Relaxed point defects in InGeF7 (P-1)

Each is one defect in a periodic cell, named by the atoms that it adds and removes. Nearby atoms may have rearranged, and its site needn't be the most stable one. Unless it was free, the lattice is the bulk crystal's, which may come from another functional.

One interstitial F atom (F113Ge16In16, charge -1), loosely relaxed in r2SCAN:
145
Lattice="0.0226 -11.0379 0.0021 10.4888 5.5194 -0.001 -0.0688 -1.8242 15.0506" pbc="T T T"
F 4.067 -4.117 0.095
F 9.256 -4.043 0.092
F 3.978 1.399 0.089
F 9.252 1.375 0.084
F 0.384 -10.978 1.525
F 8.16 -5.944 1.453
F 7.659 2.651 1.513
F 2.469 -8.311 1.605
F 2.895 -5.816 1.615
F 0.351 -5.38 1.625
F 5.65 -5.398 1.629
F 2.47 -2.885 1.645
F 2.9 -0.406 1.576
F 8.169 -0.421 1.589
F 5.662 0.2 1.561
F 5.167 -8.02 1.738
Ge 6.628 -6.906 1.664
Ge 1.405 -6.842 1.719
F 7.59 -2.887 1.701
F 5.059 -2.302 1.668
Ge 1.392 -1.426 1.706
Ge 6.595 -1.357 1.698
F 10.452 -2.475 1.771
F 10.425 2.979 1.773
In 9.214 -4.167 2.294
In 3.916 1.367 2.334
In 9.123 1.367 2.357
In 4.04 -4.096 2.553
F 6.683 -6.991 3.436
F 1.433 -6.88 3.501
F 1.399 -1.38 3.48
F 6.694 -1.25 3.474
F 2.256 -9.916 3.584
F 2.151 -4.365 3.65
F 7.388 1.201 3.583
F 7.857 -4.801 3.675
F 5.771 -3.57 3.697
F 10.248 -4.975 3.887
F 4.484 -5.584 3.97
F 4.762 0.41 3.957
F 9.985 0.437 3.983
F 4.039 -8.127 4.107
F 9.244 -2.534 4.051
F 3.709 -2.389 4.095
F 9.247 2.986 4.07
In 6.319 -5.108 5.009
In 1.255 -10.637 5.244
In 1.174 -5.143 5.248
In 6.433 0.344 5.202
F 8.165 -0.828 5.62
F 2.857 -6.425 5.708
F 8.069 -6.401 5.653
F 2.934 -0.744 5.746
Ge 9.089 -2.393 5.825
Ge 9.071 3.174 5.845
Ge 3.905 -7.9 5.872
F 0.127 -6.897 5.89
F 5.411 -6.891 5.927
F 7.579 -3.36 5.884
Ge 3.805 -2.354 5.868
F 5.374 -1.423 5.863
F 0.085 -1.306 5.88
F 2.401 -8.913 5.982
F 2.258 -3.292 6.014
F 7.614 2.103 5.958
F 4.735 -3.887 6.102
F 10.146 -3.833 6.153
F 4.929 1.675 6.169
F 10.146 1.731 6.155
F 1.424 -5.285 7.444
F 6.636 -5.215 7.385
F 6.67 0.198 7.432
F 1.431 -10.802 7.462
F 8.96 -2.11 7.619
F 8.97 3.421 7.644
F 3.768 -7.652 7.665
F 3.734 -2.093 7.661
F 0.286 -9.057 8.905
F 5.54 -9.067 8.902
F 0.266 -3.547 8.914
F 5.515 -3.51 8.892
F 2.835 -9.546 9.149
F 2.816 -4.024 9.129
F 8.079 -4.02 9.098
F 8.061 1.488 9.117
Ge 1.318 -10.52 9.228
F 5.013 -5.978 9.169
F 10.272 -5.99 9.203
Ge 1.305 -5.006 9.216
Ge 6.55 -4.986 9.152
F 5.007 -0.471 9.187
F 10.261 -0.481 9.179
Ge 6.546 0.508 9.2
F 7.49 -6.534 9.416
F 2.247 -6.549 9.458
F 2.225 -1.032 9.476
F 7.485 -1.033 9.461
In 4.005 -7.734 9.838
In 3.982 -2.227 9.83
In 9.236 -2.239 9.809
In 9.212 3.295 9.82
F 6.421 -4.804 10.937
F 1.173 -10.335 11.002
F 1.168 -4.836 10.993
F 6.407 0.695 10.98
F 0.409 -7.828 11.101
F 5.686 -7.82 11.085
F 0.381 -2.334 11.12
F 5.644 -2.289 11.105
F 8.254 -2.973 11.445
F 3.024 -8.502 11.468
F 3.001 -2.986 11.46
F 8.246 2.531 11.458
F 3.791 -6.006 11.589
F 9.042 -6.019 11.568
F 3.752 -0.491 11.573
F 9.022 -0.47 11.571
In 6.552 -8.762 12.713
In 1.311 -8.732 12.732
In 1.299 -3.253 12.731
In 6.544 -3.236 12.703
F 0.077 -10.425 13.278
F 0.063 -4.928 13.281
F 5.345 -4.923 13.258
F 5.29 0.587 13.263
F 4.826 -7.545 13.421
Ge 3.867 -6.01 13.38
Ge 9.107 -6.009 13.351
F 8.066 -4.527 13.413
F 10.052 -2.02 13.439
F 7.519 -1.439 13.432
Ge 3.825 -0.503 13.355
Ge 9.08 -0.496 13.351
F 2.809 -10.051 13.457
F 2.298 -6.953 13.462
F 7.569 -6.983 13.469
F 2.844 -4.511 13.451
F 4.811 -2.016 13.458
F 2.275 -1.464 13.463
F 8.054 1.003 13.465
F 10.079 3.529 13.488
F 6.397 -8.805 14.917
F 6.522 -3.271 14.941
F 1.225 -8.752 14.966
F 1.232 -3.356 14.955

One interstitial Ge atom (F112Ge17In16, charge +4), loosely relaxed in r2SCAN:
145
Lattice="0.0226 -11.0379 0.0021 10.4888 5.5194 -0.001 -0.0688 -1.8242 15.0506" pbc="T T T"
F 4.036 -4.081 0.064
F 9.1 1.349 0.051
F 4.3 1.994 0.368
F 0.843 -7.272 0.649
Ge 0.844 -9.159 0.866
F 8.248 -5.668 1.197
F 0.53 -4.959 1.315
F 3.134 -6.058 1.395
F 5.815 -5.199 1.427
F 0.603 -10.884 1.504
Ge 6.752 -6.742 1.542
F 7.682 -2.877 1.497
F 7.81 2.875 1.538
F 2.504 -3.012 1.64
Ge 1.545 -1.488 1.612
Ge 6.731 -1.295 1.623
F 3.052 -0.45 1.553
F 8.35 -0.449 1.609
F 5.797 0.266 1.559
F 10.466 3.102 1.606
F 2.342 -8.685 1.723
F 5.196 -2.299 1.65
Ge 1.543 -6.127 2.082
F 5.426 -7.765 2.158
F 10.278 -3.249 2.229
In 4.247 -4.057 2.289
In 9.11 1.469 2.304
In 4.073 1.322 2.439
In 8.51 -4.312 2.825
F 7.23 -6.304 3.257
F 2.182 -4.892 3.322
F 1.244 -7.186 3.392
F 1.447 -1.465 3.373
F 6.763 -1.347 3.393
F 2.263 -10.105 3.623
F 7.454 1.132 3.572
F 6.72 -3.911 3.744
F 10.253 0.394 3.708
F 4.693 -5.342 3.828
F 9.949 -5.262 3.915
F 3.923 -8.191 4.026
F 4.036 -2.697 4.006
F 4.851 0.276 3.975
F 9.255 2.948 4.012
F 9.075 -2.653 4.139
In 1.164 -10.711 5.222
In 6.26 -5.171 5.338
In 6.464 0.323 5.255
In 1.133 -5.162 5.35
F 2.87 -6.424 5.481
F 2.92 -0.893 5.498
F 8.105 -6.349 5.569
F 2.258 -3.374 5.644
F 8.183 -0.851 5.595
F 5.392 -7.034 5.72
Ge 3.819 -7.971 5.819
F 0.113 -6.942 5.84
Ge 3.822 -2.409 5.797
F 5.393 -1.516 5.844
F 0.105 -1.434 5.845
Ge 9.04 3.144 5.79
F 2.284 -8.89 5.928
Ge 9.061 -2.422 5.917
F 7.525 2.167 5.878
F 7.591 -3.461 6.044
F 10.125 -3.877 6.126
F 4.817 1.601 6.119
F 10.03 1.612 6.059
F 4.698 -3.965 6.152
F 1.527 -10.875 7.358
F 1.598 -5.251 7.406
F 6.598 -5.337 7.434
F 6.646 0.135 7.428
F 3.78 -7.557 7.559
F 3.59 -2.194 7.567
F 8.921 -2.056 7.647
F 8.915 3.379 7.562
F 0.232 -9.08 8.753
F 0.327 -3.584 8.821
F 5.527 -9.123 8.852
F 2.776 -9.444 9.033
F 5.56 -3.498 8.957
F 10.302 -0.495 9.044
Ge 1.313 -10.502 9.108
F 10.337 -6.066 9.052
F 8.07 -4.034 9.074
F 8.066 1.441 9.075
F 5.014 -5.943 9.203
Ge 1.333 -5.047 9.193
Ge 6.571 -5.008 9.218
F 2.852 -4.058 9.237
Ge 6.547 0.468 9.204
F 4.998 -0.522 9.26
F 2.294 -6.567 9.418
F 7.513 -6.545 9.421
F 7.46 -1.081 9.505
F 2.328 -0.911 9.522
In 9.235 3.241 9.696
In 4.059 -7.762 9.757
In 3.963 -2.287 9.8
In 9.256 -2.234 9.784
F 1.037 -10.2 10.851
F 0.498 -7.665 10.948
F 5.739 -7.764 11.015
F 1.136 -4.895 10.972
F 6.459 -4.807 11
F 0.37 -2.352 11.007
F 6.443 0.725 10.971
F 5.442 -2.259 11.344
F 3.216 -8.631 11.434
F 9.093 -5.913 11.415
F 8.368 -3.045 11.444
F 8.323 2.602 11.42
F 3.787 -6.033 11.542
F 2.917 -2.757 11.524
F 9.09 -0.473 11.529
F 2.8 -0.253 12.237
In 1.412 -8.666 12.454
In 6.628 -8.698 12.612
In 1.243 -3.369 12.568
In 6.643 -3.29 12.648
Ge 9.24 -5.943 13.147
F 5.134 0.775 13.061
F 0.13 -10.224 13.15
Ge 3.892 -5.994 13.315
F 5.307 -4.823 13.277
F 7.515 -1.455 13.31
Ge 9.079 -0.515 13.305
F 4.986 -7.418 13.415
F 0.033 -4.9 13.363
F 2.803 -4.55 13.357
F 10.161 -1.983 13.421
F 8.03 0.985 13.386
F 10.342 3.705 13.366
F 2.36 -7.011 13.464
F 7.85 -7.023 13.533
F 8.122 -4.588 13.505
Ge 3.698 -0.04 13.713
F 4.194 -1.713 13.812
F 2.767 -9.507 13.944
F 1.793 -11.641 14.634
F 6.368 -8.862 14.875
F 1.413 -3.246 14.875
F 6.545 -3.137 14.881
F 9.681 -5.705 15.05

One interstitial Ge atom (F112Ge17In16, charge +2), loosely relaxed in r2SCAN:
145
Lattice="0.0226 -11.0379 0.0021 10.4888 5.5194 -0.001 -0.0688 -1.8242 15.0506" pbc="T T T"
F 9.417 -4.036 0.043
F 3.81 1.396 0.041
F 4.04 -4.099 0.118
F 9.238 1.399 0.1
F 2.43 -2.833 1.533
F 7.682 -2.844 1.515
F 2.89 -5.904 1.564
F 8.136 -5.839 1.572
F 0.318 -5.434 1.563
F 5.59 -5.386 1.605
F 8.14 -0.388 1.577
F 2.826 -0.318 1.594
F 5.578 0.151 1.58
F 7.66 2.712 1.558
F 0.335 -10.892 1.659
F 2.466 -8.354 1.666
F 5.163 -8.025 1.725
Ge 6.605 -6.873 1.677
F 5.149 -2.463 1.749
Ge 1.352 -1.412 1.718
Ge 6.599 -1.36 1.67
F 10.391 3.026 1.725
F 0.025 -8.149 1.812
Ge 1.375 -6.836 1.786
In 3.931 -4.124 2.376
In 9.088 1.391 2.366
In 9.024 -4.121 2.5
In 3.975 1.367 2.457
F 6.679 -6.892 3.45
F 6.693 -1.403 3.438
F 1.419 -6.909 3.536
F 2.16 -4.406 3.543
F 1.406 -1.413 3.479
F 2.201 -9.927 3.608
F 7.279 -4.327 3.605
F 7.361 1.136 3.582
F 10.044 0.449 3.925
F 4.751 -5.114 3.984
F 10.026 -5.087 3.994
F 4.795 0.349 4.013
F 9.257 2.972 4.049
F 4.072 -8.095 4.083
F 4.042 -2.558 4.066
F 9.274 -2.544 4.071
In 1.205 -5.111 5.238
In 1.216 -10.644 5.268
In 6.408 -5.141 5.278
In 6.455 0.383 5.279
F 2.948 -6.353 5.581
F 8.179 -6.337 5.565
F 2.936 -0.823 5.577
F 8.19 -0.816 5.576
Ge 3.876 -2.358 5.844
Ge 9.104 3.167 5.83
F 2.368 -8.858 5.933
Ge 3.888 -7.887 5.867
F 0.154 -6.867 5.887
F 5.425 -6.913 5.905
F 7.627 -3.353 5.926
F 2.355 -3.334 5.892
Ge 9.124 -2.351 5.864
F 0.144 -1.361 5.879
F 5.417 -1.388 5.906
F 7.596 2.178 5.916
F 10.141 1.704 6.14
F 4.888 -3.829 6.18
F 10.172 -3.801 6.17
F 4.887 1.68 6.175
F 1.494 -10.802 7.434
F 1.49 -5.27 7.403
F 6.723 -5.277 7.432
F 6.731 0.247 7.447
F 3.737 -7.589 7.635
F 3.693 -2.071 7.618
F 8.947 -2.056 7.629
F 8.948 3.445 7.607
F 0.275 -9.052 8.88
F 5.55 -9.042 8.897
F 0.292 -3.529 8.872
F 5.547 -3.517 8.88
F 2.827 -9.5 9.135
F 2.828 -4.012 9.125
F 8.086 -4.001 9.127
F 10.271 -0.456 9.121
Ge 1.325 -10.499 9.202
F 5.034 -5.957 9.177
F 10.297 -5.989 9.168
Ge 1.316 -4.999 9.173
Ge 6.574 -4.983 9.206
F 5.021 -0.455 9.16
Ge 6.549 0.533 9.219
F 8.072 1.508 9.159
F 2.265 -6.53 9.449
F 7.508 -6.526 9.46
F 2.25 -0.99 9.495
F 7.483 -1.004 9.497
In 4.021 -7.72 9.808
In 3.998 -2.228 9.773
In 9.226 -2.204 9.795
In 9.226 3.286 9.769
F 1.157 -10.27 10.982
F 0.435 -7.704 11.022
F 1.15 -4.832 10.961
F 6.425 -4.786 10.986
F 6.393 0.736 11.003
F 5.68 -7.761 11.088
F 0.38 -2.29 11.083
F 5.641 -2.257 11.087
F 3.05 -2.969 11.448
F 3.099 -8.502 11.482
F 9.007 -5.897 11.522
F 8.304 -2.966 11.473
F 3.793 -0.409 11.534
F 8.274 2.638 11.486
F 3.724 -5.983 11.612
F 9.045 -0.439 11.588
In 1.326 -8.63 12.588
In 1.309 -3.317 12.596
In 6.562 -8.726 12.68
In 6.546 -3.204 12.669
F 0.072 -10.356 13.25
Ge 9.024 -5.96 13.269
F 0.056 -4.867 13.332
F 5.298 -4.866 13.274
F 2.277 -1.463 13.346
Ge 3.877 -0.467 13.285
F 5.251 0.687 13.338
F 2.678 -10.1 13.433
F 4.86 -7.49 13.448
Ge 3.86 -5.989 13.384
F 10.126 -1.97 13.45
F 7.546 -1.444 13.45
Ge 9.083 -0.469 13.362
F 10.143 3.674 13.42
F 2.322 -7.003 13.546
F 7.554 -6.943 13.51
F 2.777 -4.52 13.51
F 8.053 -4.476 13.501
F 4.831 -1.961 13.451
F 8.036 1.019 13.455
F 6.458 -8.749 14.938
F 6.426 -3.233 14.932
Ge 1.131 -11.332 15.049
F 1.175 -8.963 15.026
F 1.179 -3.102 14.963

One interstitial Ge atom (F112Ge17In16, charge +3, atomic moments summing to 0.9 μB), loosely relaxed in r2SCAN:
145
Lattice="0.0226 -11.0379 0.0021 10.4888 5.5194 -0.001 -0.0688 -1.8242 15.0506" pbc="T T T"
Ge 1.03 -9.275 0.006
F 1.046 -7.303 0.019
F 9.582 -3.942 0.026
F 4.024 -4.14 0.13
F 3.826 1.437 0.121
F 9.279 1.382 0.095
F 7.698 -2.857 1.449
F 0.595 -10.701 1.462
F 2.865 -6.024 1.543
F 2.393 -2.928 1.543
F 7.69 2.737 1.545
F 2.317 -8.467 1.59
F 8.155 -5.774 1.571
F 0.333 -5.467 1.553
F 5.589 -5.386 1.602
Ge 6.615 -1.359 1.645
F 2.968 -0.441 1.573
F 8.16 -0.387 1.557
F 5.625 0.161 1.556
F 5.176 -8.013 1.732
Ge 6.624 -6.858 1.673
F 5.169 -2.474 1.727
Ge 1.432 -1.417 1.651
F 10.376 3.148 1.697
Ge 1.339 -6.863 1.882
F 10.447 -2.621 1.895
In 3.949 -4.14 2.385
In 4.008 1.342 2.429
In 9.104 1.423 2.364
In 8.921 -4.069 2.598
F 6.721 -6.875 3.437
F 1.414 -1.366 3.411
F 6.729 -1.429 3.408
F 2.181 -4.5 3.532
F 2.255 -9.944 3.578
F 1.433 -7.001 3.611
F 7.173 -4.276 3.639
F 7.392 1.125 3.582
F 10.099 -5.102 3.867
F 10.084 0.445 3.895
F 4.738 -5.154 3.994
F 4.833 0.337 3.994
F 9.263 2.975 4.033
F 4.062 -8.11 4.063
F 4.047 -2.58 4.058
F 9.253 -2.529 4.092
In 1.239 -10.638 5.239
In 1.209 -5.096 5.263
In 6.373 -5.141 5.321
In 6.462 0.394 5.287
F 8.184 -6.308 5.541
F 2.949 -0.815 5.549
F 2.953 -6.355 5.588
F 8.188 -0.809 5.588
Ge 3.877 -2.349 5.839
F 0.139 -1.341 5.839
Ge 9.099 3.185 5.812
F 2.352 -8.852 5.914
Ge 3.882 -7.896 5.851
F 0.144 -6.855 5.916
F 5.434 -6.945 5.89
F 7.624 -3.351 5.946
F 2.339 -3.308 5.859
Ge 9.116 -2.344 5.89
F 5.423 -1.396 5.898
F 7.585 2.202 5.904
F 10.159 -3.815 6.121
F 10.128 1.714 6.127
F 4.86 -3.836 6.195
F 4.865 1.662 6.165
F 1.492 -10.809 7.408
F 6.708 -5.28 7.447
F 1.524 -5.226 7.412
F 6.72 0.245 7.46
F 3.746 -7.593 7.623
F 3.681 -2.07 7.615
F 8.932 -2.059 7.648
F 8.943 3.453 7.591
F 0.249 -9.06 8.855
F 5.56 -9.035 8.893
F 0.308 -3.514 8.882
F 5.554 -3.5 8.912
F 2.805 -9.482 9.113
F 8.086 -4.006 9.134
F 10.276 -0.443 9.103
Ge 1.313 -10.493 9.172
F 10.302 -6.005 9.153
F 5.027 -5.937 9.191
Ge 1.322 -4.995 9.185
Ge 6.573 -4.977 9.225
F 2.838 -4.001 9.184
F 4.997 -0.44 9.199
Ge 6.536 0.532 9.232
F 8.074 1.492 9.184
F 2.277 -6.521 9.449
F 7.504 -6.523 9.467
F 2.25 -0.967 9.505
F 7.453 -1.013 9.511
In 4.038 -7.721 9.787
In 3.977 -2.222 9.788
In 9.206 -2.193 9.793
In 9.224 3.274 9.752
F 1.13 -10.24 10.961
F 0.447 -7.669 10.964
F 1.151 -4.824 10.972
F 6.429 -4.779 11.009
F 6.381 0.741 11.019
F 5.687 -7.753 11.087
F 0.347 -2.29 11.122
F 5.59 -2.241 11.138
F 3.16 -8.552 11.46
F 9.042 -5.858 11.47
F 8.288 -2.968 11.471
F 3.003 -2.867 11.513
F 8.259 2.687 11.497
F 3.709 -6.023 11.625
F 9.041 -0.464 11.581
F 3.688 -0.354 11.631
In 1.37 -8.618 12.484
In 1.298 -3.327 12.623
In 6.558 -8.747 12.674
In 6.537 -3.214 12.682
F 0.191 -10.487 13.24
Ge 9.015 -6.002 13.197
F 0.066 -4.909 13.315
F 5.301 -4.888 13.284
Ge 3.866 -6.022 13.396
F 10.149 -2.012 13.411
Ge 9.094 -0.498 13.358
Ge 3.838 -0.429 13.372
F 5.24 0.69 13.385
F 8.044 0.995 13.439
F 4.878 -7.511 13.459
F 7.544 -6.912 13.541
F 2.778 -4.564 13.494
F 8.144 -4.476 13.496
F 4.748 -1.952 13.495
F 7.558 -1.468 13.465
F 2.144 -1.337 13.524
F 10.056 3.617 13.454
F 2.667 -10.009 13.56
F 2.336 -7.074 13.567
F 6.499 -8.729 14.939
F 1.216 -3.188 14.914
F 6.438 -3.247 14.904

One interstitial Ge atom (F112Ge17In16, charge +1, atomic moments summing to 0.8 μB), loosely relaxed in r2SCAN:
145
Lattice="0.0226 -11.0379 0.0021 10.4888 5.5194 -0.001 -0.0688 -1.8242 15.0506" pbc="T T T"
Ge 1.185 -9.491 0.005
F 9.42 -4.044 0.048
F 4.052 -4.094 0.117
F 3.82 1.387 0.052
F 9.231 1.396 0.101
F 2.421 -2.843 1.536
F 7.673 -2.85 1.517
F 2.896 -5.894 1.565
F 8.141 -5.85 1.575
F 0.324 -5.417 1.572
F 5.599 -5.375 1.615
F 8.152 -0.402 1.585
F 2.836 -0.334 1.607
F 5.597 0.158 1.585
F 7.653 2.708 1.566
F 0.343 -10.886 1.674
F 2.47 -8.344 1.668
F 5.159 -8.008 1.735
Ge 6.605 -6.87 1.682
Ge 1.352 -1.412 1.724
Ge 6.603 -1.36 1.674
F 10.384 3.034 1.732
F 0.027 -8.144 1.818
Ge 1.377 -6.828 1.789
F 5.143 -2.45 1.76
In 3.933 -4.123 2.374
In 3.976 1.362 2.445
In 9.093 1.387 2.363
In 9.031 -4.128 2.496
F 1.425 -6.893 3.549
F 6.682 -6.881 3.463
F 1.405 -1.412 3.494
F 6.695 -1.396 3.451
F 2.194 -9.918 3.611
F 2.156 -4.393 3.551
F 7.277 -4.317 3.609
F 7.359 1.142 3.585
F 10.032 0.44 3.942
F 4.74 -5.12 3.994
F 10.011 -5.1 4.013
F 4.785 0.345 4.019
F 4.074 -8.095 4.092
F 4.048 -2.556 4.075
F 9.282 -2.544 4.083
F 9.261 2.973 4.059
In 1.204 -5.121 5.233
In 1.213 -10.656 5.259
In 6.409 -5.153 5.267
In 6.453 0.372 5.267
F 2.954 -6.354 5.594
F 8.182 -6.338 5.579
F 2.94 -0.823 5.586
F 8.193 -0.819 5.586
Ge 9.104 3.161 5.837
F 2.367 -8.86 5.937
Ge 3.888 -7.893 5.872
F 0.156 -6.873 5.911
F 5.429 -6.922 5.918
F 7.625 -3.357 5.931
F 2.354 -3.336 5.898
Ge 3.876 -2.362 5.851
Ge 9.125 -2.358 5.872
F 0.146 -1.37 5.901
F 5.419 -1.393 5.923
F 7.593 2.175 5.917
F 4.888 -3.834 6.185
F 10.17 -3.809 6.181
F 4.885 1.672 6.182
F 10.137 1.697 6.15
F 1.503 -10.8 7.426
F 1.498 -5.263 7.399
F 6.723 -5.274 7.426
F 6.738 0.251 7.439
F 3.736 -7.592 7.64
F 3.689 -2.075 7.624
F 8.937 -2.061 7.636
F 8.936 3.438 7.613
F 0.278 -9.045 8.87
F 5.553 -9.035 8.89
F 0.293 -3.522 8.862
F 5.548 -3.509 8.873
F 2.83 -9.498 9.129
F 10.293 -5.981 9.146
F 2.829 -4.007 9.122
F 8.087 -4.002 9.123
F 5.021 -0.449 9.141
F 10.271 -0.449 9.103
Ge 1.326 -10.494 9.193
F 5.029 -5.948 9.162
Ge 1.316 -4.991 9.169
Ge 6.572 -4.977 9.198
Ge 6.55 0.538 9.211
F 8.075 1.509 9.156
F 2.263 -6.524 9.439
F 7.499 -6.526 9.448
F 2.247 -0.989 9.483
F 7.479 -1.003 9.485
In 4.02 -7.709 9.814
In 3.999 -2.216 9.785
In 9.231 -2.194 9.803
In 9.226 3.298 9.775
F 1.154 -10.273 10.97
F 0.447 -7.698 11.011
F 1.142 -4.827 10.953
F 6.421 -4.787 10.976
F 6.387 0.735 10.991
F 5.689 -7.753 11.076
F 0.389 -2.279 11.067
F 5.654 -2.253 11.075
F 3.052 -2.977 11.444
F 3.102 -8.509 11.475
F 9 -5.909 11.505
F 8.309 -2.975 11.467
F 3.798 -0.421 11.524
F 8.274 2.629 11.479
F 3.722 -5.989 11.6
F 9.039 -0.445 11.574
In 1.325 -8.627 12.597
In 1.301 -3.308 12.606
In 6.557 -8.725 12.682
In 6.545 -3.202 12.673
F 0.077 -10.378 13.239
Ge 9.022 -5.968 13.261
F 0.061 -4.884 13.324
F 5.306 -4.876 13.261
F 2.271 -1.454 13.339
Ge 3.876 -0.471 13.286
F 5.262 0.672 13.331
F 2.692 -10.096 13.436
F 4.851 -7.497 13.439
Ge 3.859 -5.987 13.38
F 4.824 -1.975 13.443
F 10.109 -1.979 13.441
F 7.534 -1.433 13.438
Ge 9.08 -0.47 13.357
F 8.042 1.025 13.449
F 10.13 3.652 13.41
F 2.319 -6.99 13.546
F 7.541 -6.939 13.502
F 2.785 -4.515 13.506
F 8.058 -4.477 13.495
F 6.454 -8.746 14.938
F 6.428 -3.233 14.93
F 1.167 -8.958 15.015
F 1.177 -3.098 14.963

One interstitial In atom (F112Ge16In17, charge +3), loosely relaxed in r2SCAN:
145
Lattice="0.0226 -11.0379 0.0021 10.4888 5.5194 -0.001 -0.0688 -1.8242 15.0506" pbc="T T T"
F 1.22 -7.304 0.006
F 9.587 -4.066 0.049
F 3.545 1.272 0.006
F 4.005 -4.112 0.147
F 9.26 1.418 0.129
F 0.34 -5.45 1.524
F 2.408 -2.832 1.515
F 7.702 -2.842 1.472
F 2.89 -6.027 1.565
F 8.136 -5.808 1.587
F 5.565 -5.412 1.601
F 8.127 -0.366 1.558
F 5.561 0.154 1.579
F 7.674 2.725 1.565
F 0.532 -10.719 1.69
F 2.353 -8.53 1.655
F 5.154 -8.066 1.692
Ge 6.605 -6.874 1.681
F 5.166 -2.486 1.74
Ge 6.6 -1.359 1.663
F 10.401 3.164 1.655
Ge 1.337 -6.874 1.815
Ge 1.415 -1.374 1.783
F 2.951 -0.376 1.768
F 10.439 -2.584 1.862
In 3.926 -4.141 2.379
In 9.099 1.407 2.37
In 8.987 -4.087 2.555
In 4.021 1.373 2.568
F 6.659 -6.911 3.446
F 6.717 -1.424 3.423
F 2.154 -4.442 3.507
F 1.379 -1.424 3.533
F 1.447 -6.964 3.555
F 7.234 -4.319 3.617
F 7.379 1.119 3.599
F 2.247 -9.935 3.69
F 10.077 0.433 3.89
F 4.745 -5.124 3.993
F 10.052 -5.087 3.974
F 9.274 2.973 4.033
F 4.088 -8.084 4.102
F 4.043 -2.566 4.064
F 9.275 -2.543 4.103
F 4.841 0.307 4.069
In 1.212 -5.115 5.241
In 1.214 -10.637 5.318
In 6.395 -5.133 5.31
In 6.486 0.382 5.33
F 8.18 -6.333 5.543
F 2.957 -6.352 5.592
F 2.941 -0.826 5.585
F 8.207 -0.812 5.59
Ge 3.879 -2.359 5.845
Ge 9.104 3.171 5.82
Ge 3.895 -7.881 5.897
F 0.156 -6.867 5.914
F 5.435 -6.915 5.923
F 7.627 -3.355 5.939
F 2.353 -3.337 5.865
Ge 9.125 -2.352 5.893
F 0.137 -1.357 5.894
F 5.425 -1.4 5.932
F 7.589 2.193 5.91
F 2.373 -8.841 5.975
F 10.131 1.699 6.12
F 4.878 -3.836 6.197
F 10.165 -3.81 6.193
F 4.89 1.683 6.196
F 1.517 -5.262 7.4
F 1.516 -10.822 7.454
F 6.73 -5.287 7.458
F 6.759 0.24 7.486
F 3.674 -2.091 7.623
F 8.93 3.437 7.6
F 3.756 -7.573 7.661
F 8.92 -2.063 7.652
F 0.283 -9.063 8.887
F 5.564 -9.051 8.927
F 0.295 -3.545 8.866
F 5.571 -3.514 8.902
F 10.275 -0.474 9.105
Ge 1.332 -10.509 9.216
F 2.833 -9.505 9.154
F 10.304 -5.998 9.177
F 5.035 -5.946 9.218
Ge 1.316 -5.016 9.166
Ge 6.583 -4.991 9.231
F 2.827 -4.024 9.164
F 8.1 -4.02 9.156
F 5.031 -0.47 9.174
F 8.085 1.482 9.206
Ge 6.553 0.521 9.258
F 2.269 -6.538 9.458
F 7.505 -6.538 9.489
F 2.26 -0.994 9.528
F 7.48 -1.015 9.558
In 9.219 3.27 9.747
In 4.029 -7.727 9.813
In 4.01 -2.25 9.762
In 9.227 -2.219 9.797
F 1.159 -10.259 10.998
F 0.434 -7.685 11.017
F 1.131 -4.858 10.96
F 6.443 -4.79 11.018
F 6.378 0.737 11.046
F 5.672 -7.753 11.118
F 0.37 -2.286 11.061
F 5.621 -2.271 11.138
F 3.115 -8.502 11.499
F 9.035 -5.876 11.538
F 8.329 -2.97 11.503
F 3.063 -2.935 11.477
F 3.81 -0.356 11.5
F 8.271 2.672 11.504
F 3.687 -5.97 11.648
F 9.078 -0.426 11.623
In 1.303 -3.358 12.525
In 1.328 -8.615 12.563
In 6.566 -8.719 12.698
In 6.572 -3.227 12.689
F 2.156 -1.358 13.232
Ge 3.871 -0.457 13.233
F 0.181 -10.455 13.263
Ge 9.057 -5.989 13.274
F 5.268 -4.845 13.304
Ge 3.843 -5.986 13.413
F 0.056 -4.824 13.397
Ge 9.095 -0.463 13.392
F 5.226 0.675 13.439
F 10.15 3.613 13.417
F 2.696 -10.073 13.458
F 4.876 -7.467 13.475
F 10.161 -1.96 13.481
F 4.775 -1.948 13.48
F 7.569 -1.457 13.475
F 8.026 1.01 13.471
F 2.326 -7.039 13.589
F 7.592 -6.946 13.575
F 2.728 -4.524 13.551
F 8.129 -4.487 13.553
F 6.469 -8.75 14.946
F 6.415 -3.225 14.92
In 1.248 -11.431 15.013
F 1.334 -2.816 15.017
